Relaxed structures: Fm-3m HfN(100) on I4/mmm Pt2Si(112)

9 cells of HfN(100) on 4 of Pt2Si(112), with [013] along [1-31]; the film is strained by +2.4% and −3.3% in the plane and +0.4% along its normal. The learned potential PET-MAD placed the film on the substrate, for up to three pairs of terminations. DFT then relaxed up to 6 Å on each side of the interface, with the rest of the substrate held and the rest of the film rigid, and the same atoms of each slab alone.

The interface (54 Hf, 54 N, 48 Pt and 24 Si atoms), relaxed in r2SCAN+rVV10:
180
Lattice="4.0764 5.569 0 -12.2293 5.569 0 0 0 38.4" pbc="T T F"
Si -5.739 2.789 7.055
Si -1.662 2.789 7.055
Si -9.815 8.358 7.055
Si -5.739 8.358 7.055
Pt 0.376 1.43 7.169
Pt -7.776 4.143 7.172
Pt -3.699 4.143 7.172
Pt 0.377 4.143 7.172
Pt -7.777 6.999 7.169
Pt -3.7 6.999 7.169
Pt 0.376 6.999 7.169
Pt -7.776 9.712 7.172
Pt -1.672 1.387 9.126
Pt -5.749 4.186 9.129
Pt -1.672 4.186 9.129
Pt 2.404 4.186 9.129
Si -11.867 5.572 9.06
Si -7.79 5.573 9.06
Si -3.714 5.573 9.06
Si 0.363 5.572 9.06
Pt -9.825 6.956 9.126
Pt -5.749 6.956 9.126
Pt -1.672 6.956 9.126
Pt -5.749 9.755 9.129
Pt 0.334 1.393 11.12
Si -5.783 2.785 11.113
Si -1.706 2.785 11.113
Pt -7.819 4.177 11.12
Pt -3.743 4.177 11.12
Pt 0.334 4.177 11.12
Pt -7.819 6.962 11.12
Pt -3.742 6.962 11.12
Pt 0.334 6.962 11.12
Si -9.859 8.354 11.113
Si -5.783 8.354 11.113
Pt -7.819 9.746 11.12
Pt -1.705 1.395 13.119
Pt -5.777 4.175 13.133
Pt -1.723 4.177 13.127
Pt 2.38 4.179 13.121
Si -11.899 5.57 13.144
Si -7.82 5.566 13.109
Si -3.746 5.57 13.147
Si 0.327 5.574 13.108
Pt -9.873 6.961 13.122
Pt -5.771 6.963 13.128
Pt -1.717 6.965 13.133
Pt -5.789 9.745 13.119
Pt 0.314 1.394 15.14
Pt -7.83 4.158 15.088
Pt 0.327 4.162 15.07
Pt -7.827 6.979 15.07
Pt 0.33 6.984 15.087
Pt -7.814 9.747 15.14
Si -5.788 2.786 15.21
Si -1.715 2.794 15.191
Pt -3.757 4.184 15.159
Pt -3.743 6.957 15.159
Si -5.785 8.347 15.192
Si -9.864 8.355 15.169
Si 0.331 5.533 17.064
Si -7.835 5.608 17.065
Pt -1.763 1.335 17.175
Pt -5.862 4.195 17.217
Pt -1.667 4.154 17.201
Pt 2.32 4.163 17.184
Si -11.905 5.572 17.207
Si -3.752 5.57 17.194
Pt -1.642 6.946 17.218
Pt -9.825 6.98 17.184
Pt -5.837 6.989 17.202
Pt -5.741 9.808 17.176
Hf -4.003 4.061 19.457
Hf -3.512 7.081 19.457
Hf -10.352 5.329 19.647
Hf 2.84 5.813 19.646
Hf -9.871 8.356 19.632
Hf -0.882 3.342 19.666
Hf -6.632 7.799 19.666
Hf -7.1 4.636 19.812
Hf -0.415 6.506 19.813
N 0.499 1.607 20.006
N 0.906 4.647 20.018
N -8.42 6.496 20.019
N -8.011 9.535 20.006
N -2.728 2.222 20.051
N -5.796 2.787 20.101
N -2.232 5.278 20.096
N -5.282 5.865 20.096
N -4.787 8.921 20.052
N -0.832 3.403 22.114
N -7.136 4.648 22.12
N -10.314 5.27 22.078
N 2.8 5.873 22.078
N -0.38 6.495 22.12
N -6.683 7.74 22.114
N -9.872 8.356 22.088
Hf 0.54 1.546 22.164
Hf -2.637 2.167 22.183
Hf -5.796 2.787 22.196
N -3.995 4.021 22.209
Hf 0.989 4.634 22.165
Hf -2.201 5.253 22.194
Hf -5.314 5.89 22.195
Hf -8.504 6.51 22.165
N -3.521 7.122 22.21
Hf -4.878 8.976 22.183
Hf -8.055 9.597 22.165
Hf -10.325 5.266 24.447
Hf 2.809 5.877 24.447
Hf -9.873 8.356 24.444
N 0.545 1.549 24.47
N -2.628 2.169 24.478
N -5.796 2.787 24.49
Hf -0.818 3.399 24.459
Hf -3.984 4.022 24.493
N 0.998 4.636 24.472
Hf -7.157 4.652 24.457
N -2.18 5.261 24.487
N -5.336 5.882 24.487
N -8.514 6.508 24.472
Hf -0.359 6.491 24.457
Hf -3.532 7.122 24.493
Hf -6.698 7.745 24.459
N -4.888 8.975 24.479
N -8.061 9.595 24.47
Hf 0.546 1.549 26.729
Hf -2.625 2.168 26.729
Hf -5.795 2.786 26.729
N -0.813 3.405 26.729
N -3.984 4.024 26.729
N -7.154 4.643 26.729
Hf 0.999 4.643 26.729
N -10.325 5.261 26.729
Hf -2.172 5.261 26.729
Hf -5.342 5.88 26.729
N 2.81 5.88 26.729
Hf -8.513 6.499 26.729
N -0.36 6.499 26.729
N -3.531 7.118 26.729
N -6.701 7.737 26.729
N -9.872 8.355 26.729
Hf -4.889 8.974 26.729
Hf -8.06 9.593 26.729
N 0.548 1.547 29.002
N -2.623 2.166 29.002
N -5.793 2.784 29.002
Hf -0.813 3.403 28.983
Hf -3.984 4.022 28.983
Hf -7.154 4.641 28.983
N 1 4.641 29.002
Hf -10.325 5.26 28.983
N -2.17 5.259 29.002
N -5.341 5.878 29.002
Hf 2.81 5.878 28.983
N -8.511 6.497 29.002
Hf -0.36 6.497 28.983
Hf -3.531 7.116 28.983
Hf -6.701 7.735 28.983
Hf -9.872 8.354 28.983
N -4.888 8.972 29.002
N -8.058 9.591 29.002
Hf 0.549 1.548 31.146
Hf -2.621 2.167 31.146
Hf -5.792 2.786 31.146
Hf 1.002 4.642 31.146
Hf -2.168 5.261 31.146
Hf -5.339 5.88 31.146
Hf -8.51 6.498 31.146
Hf -4.886 8.973 31.146
Hf -8.057 9.592 31.146
N -0.809 3.404 31.354
N -3.979 4.023 31.354
N -7.15 4.641 31.354
N -10.32 5.26 31.354
N 2.815 5.879 31.354
N -0.356 6.498 31.354
N -3.526 7.117 31.354
N -6.697 7.735 31.354
N -9.867 8.354 31.354

The strained slab of Fm-3m HfN(100) alone (54 Hf and 54 N atoms), relaxed in r2SCAN+rVV10:
108
Lattice="4.0764 5.569 0 -12.2293 5.569 0 0 0 25.6" pbc="T T F"
N 0.539 1.555 7.07
N -2.631 2.173 7.07
N -5.802 2.792 7.07
N 0.993 4.649 7.07
N -2.178 5.267 7.07
N -5.349 5.886 7.07
N -8.519 6.505 7.07
N -4.896 8.98 7.07
N -8.066 9.599 7.07
Hf -0.819 3.411 7.261
Hf -3.99 4.03 7.261
Hf -7.16 4.649 7.261
Hf -10.331 5.267 7.261
Hf 2.804 5.886 7.261
Hf -0.366 6.505 7.261
Hf -3.537 7.124 7.261
Hf -6.707 7.742 7.261
Hf -9.878 8.361 7.261
Hf 0.539 1.555 9.45
Hf -2.631 2.174 9.45
Hf -5.802 2.792 9.45
N -0.819 3.411 9.362
N -3.99 4.03 9.362
N -7.16 4.649 9.362
Hf 0.992 4.649 9.45
N -10.331 5.268 9.362
Hf -2.178 5.268 9.45
Hf -5.349 5.886 9.45
N 2.804 5.887 9.362
Hf -8.519 6.505 9.45
N -0.366 6.505 9.362
N -3.537 7.124 9.362
N -6.707 7.743 9.362
N -9.878 8.362 9.362
Hf -4.896 8.98 9.45
Hf -8.066 9.599 9.45
Hf -0.819 3.412 11.61
Hf -3.99 4.03 11.61
Hf -7.161 4.649 11.61
Hf -10.331 5.268 11.61
Hf 2.804 5.887 11.61
Hf -0.367 6.505 11.61
Hf -3.537 7.124 11.61
Hf -6.708 7.743 11.61
Hf -9.878 8.362 11.61
N 0.539 1.555 11.726
N -2.631 2.174 11.726
N -5.802 2.793 11.726
N 0.992 4.649 11.726
N -2.178 5.268 11.726
N -5.349 5.887 11.726
N -8.519 6.506 11.726
N -4.896 8.981 11.726
N -8.066 9.599 11.726
Hf 0.539 1.555 13.924
Hf -2.631 2.174 13.924
Hf -5.802 2.793 13.924
N -0.819 3.412 13.924
N -3.99 4.03 13.924
N -7.16 4.649 13.924
Hf 0.992 4.649 13.924
N -10.331 5.268 13.924
Hf -2.178 5.268 13.924
Hf -5.349 5.887 13.924
N 2.804 5.887 13.924
Hf -8.519 6.506 13.924
N -0.366 6.506 13.924
N -3.537 7.124 13.924
N -6.708 7.743 13.924
N -9.878 8.362 13.924
Hf -4.896 8.981 13.924
Hf -8.066 9.599 13.924
N 0.541 1.553 16.197
N -2.629 2.172 16.197
N -5.8 2.791 16.197
Hf -0.82 3.41 16.178
Hf -3.99 4.029 16.178
Hf -7.161 4.647 16.178
N 0.994 4.647 16.197
Hf -10.331 5.266 16.178
N -2.176 5.266 16.197
N -5.347 5.885 16.197
Hf 2.804 5.885 16.178
N -8.517 6.503 16.197
Hf -0.367 6.504 16.178
Hf -3.537 7.123 16.178
Hf -6.708 7.741 16.178
Hf -9.878 8.36 16.178
N -4.894 8.979 16.197
N -8.065 9.597 16.197
Hf 0.543 1.555 18.341
Hf -2.628 2.173 18.341
Hf -5.798 2.792 18.341
Hf 0.996 4.649 18.341
Hf -2.175 5.267 18.341
Hf -5.345 5.886 18.341
Hf -8.516 6.505 18.341
Hf -4.892 8.98 18.341
Hf -8.063 9.599 18.341
N -0.815 3.41 18.548
N -3.986 4.029 18.548
N -7.156 4.648 18.548
N -10.327 5.267 18.548
N 2.808 5.885 18.548
N -0.362 6.504 18.548
N -3.533 7.123 18.548
N -6.703 7.742 18.548
N -9.874 8.361 18.548
